Relaxed structures from a DFT study of the etch step (*N)SiF3 + HF(g) → *NH + SiF4(g) (HF breaking the last Si-N back bond; once the site has reacted with 2 HF) on β-Si3N4(0001) with 6.0 OH and 6.0 NH per nm²

They can include metastable forms, forms that only their symmetry keeps from distorting, and reference structures, such as a clean host or a free molecule. Many lattices were held, and may come from another functional. Learned potentials proposed many of the starting structures, and made any amorphous part.

A slab (4 F, 38 H, 60 N, 8 O and 45 Si atoms), relaxed in r2SCAN+rVV10 with the first 60 atoms held:
155
Lattice="13.1581 0 0 -6.5791 11.3953 0 0 0 25" pbc="T T F"
H 10.907 0.976 6
H 6.859 1.361 6
H 1.971 1.461 6
H 4.328 4.775 6
H 0.28 5.159 6
H 8.55 5.26 6
H -2.251 8.573 6
H 6.859 8.958 6
H 1.971 9.058 6
H 4.546 1.866 6.36
H -0.657 2.727 6.36
H 9.269 3.005 6.359
H -2.033 5.664 6.36
H 5.922 6.525 6.36
H 2.689 6.803 6.359
H 4.546 9.463 6.36
H -0.657 10.323 6.36
H -3.89 10.602 6.359
N 8.772 0 7.197
Si 10.487 0.212 7.197
Si 7.731 1.379 7.197
Si 1.52 2.207 7.197
N -0.203 2.392 7.197
N 4.609 2.426 7.197
N 8.752 2.779 7.197
N 2.193 3.798 7.197
Si 3.908 4.011 7.197
Si 1.152 5.177 7.197
Si 8.099 6.006 7.197
N -1.97 6.225 7.197
N 6.376 6.191 7.197
N 2.173 6.577 7.197
N -4.386 7.597 7.197
Si -2.672 7.809 7.197
Si 7.731 8.975 7.197
Si 1.52 9.804 7.197
N -0.203 9.989 7.197
N 4.609 10.023 7.197
N -4.406 10.375 7.197
N 4.386 0 8.649
N 10.985 1.02 8.649
N 1.97 1.372 8.649
N 6.783 1.406 8.649
Si 5.059 1.591 8.649
Si -1.152 2.42 8.649
Si 9.251 3.586 8.649
N -2.193 3.799 8.649
N 4.406 4.818 8.649
N 0.203 5.205 8.649
N 8.549 5.171 8.649
Si -1.52 5.389 8.649
Si 5.427 6.218 8.649
Si 2.672 7.384 8.649
N 4.386 7.597 8.649
N -2.173 8.617 8.649
N 1.97 8.969 8.649
N 6.782 9.003 8.649
Si 5.059 9.188 8.649
Si -1.152 10.017 8.649
Si -3.908 11.183 8.649
N 8.767 0.004 10.109
Si 10.486 0.196 10.09
Si 7.739 1.394 10.097
Si 1.503 2.21 10.096
N -0.223 2.404 10.099
N 4.627 2.417 10.093
N 8.763 2.796 10.101
Si 3.918 3.997 10.106
Si 1.164 5.191 10.108
Si 8.085 6.005 10.096
N -1.941 6.21 10.107
N 6.356 6.182 10.099
N 2.183 6.594 10.1
N -4.38 7.588 10.107
Si -2.66 7.794 10.1
Si 7.743 8.978 10.1
Si 1.502 9.813 10.093
N -0.22 9.994 10.097
N 4.619 10.011 10.096
N -4.388 10.375 10.098
N 2.197 3.8 10.173
N 10.966 1.007 11.535
N 2.003 1.341 11.468
N 6.794 1.434 11.546
Si 5.072 1.571 11.545
Si -1.187 2.406 11.547
N 8.523 5.178 11.547
Si 2.678 7.434 11.546
N -2.154 8.588 11.548
N 1.945 8.988 11.541
Si 9.24 3.61 11.564
N 4.394 4.807 11.569
N 0.245 5.198 11.583
Si -1.492 5.387 11.574
Si 5.416 6.219 11.561
N 4.394 7.608 11.642
N 6.811 9.008 11.551
Si 5.095 9.196 11.562
Si -1.153 9.991 11.568
Si -3.903 11.17 11.569
N -2.195 3.808 11.66
N -2.18 11.377 11.671
H 2.253 1.972 12.225
N 4.502 2.435 12.913
N 2.194 6.577 12.95
N 4.559 10.062 12.926
Si 10.448 0.212 12.994
Si 7.717 1.366 13.014
N -0.334 2.339 13.034
N 8.745 2.742 12.971
Si 8.126 6.04 13.004
N -2.011 6.246 12.976
N 6.423 6.24 12.958
Si -2.688 7.834 13.02
Si 7.724 8.981 13.039
Si 1.549 9.814 13.02
N -0.156 9.998 12.97
N -4.443 10.372 12.986
N 8.755 0.011 13.134
H 0.482 1.746 13.103
Si 3.955 4.045 13.06
Si 1.169 5.223 13.056
N -4.379 7.614 13.114
H 4.146 1.816 13.636
H 9.504 2.66 13.649
H -0.232 3.179 13.587
N 2.263 3.951 13.561
H -2.51 5.626 13.619
H 2.953 6.533 13.629
H 6.118 6.957 13.622
H -0.476 10.695 13.644
H 4.391 9.474 13.737
H -3.784 10.425 13.76
H 11.762 1.611 13.999
H 8.444 4.257 14.239
H 5.484 5.175 14.172
H -0.639 5.782 14.184
O 10.965 1.054 14.314
O 6.742 1.321 14.325
H 6.064 2.01 14.346
O 4.585 4.831 14.341
O 0.143 5.212 14.324
O 8.644 5.205 14.31
O -2.222 8.678 14.332
O 6.756 8.838 14.332
H -1.299 8.973 14.272
O 2.067 9.023 14.346
H 1.827 8.087 14.359
H 6.391 9.617 14.796
Si 2.118 3.48 15.201
H 11.714 0.096 15.293
F 3.251 2.404 15.489
F 0.778 2.72 15.525
F 5.682 10.837 15.754
F 2.282 4.631 16.25
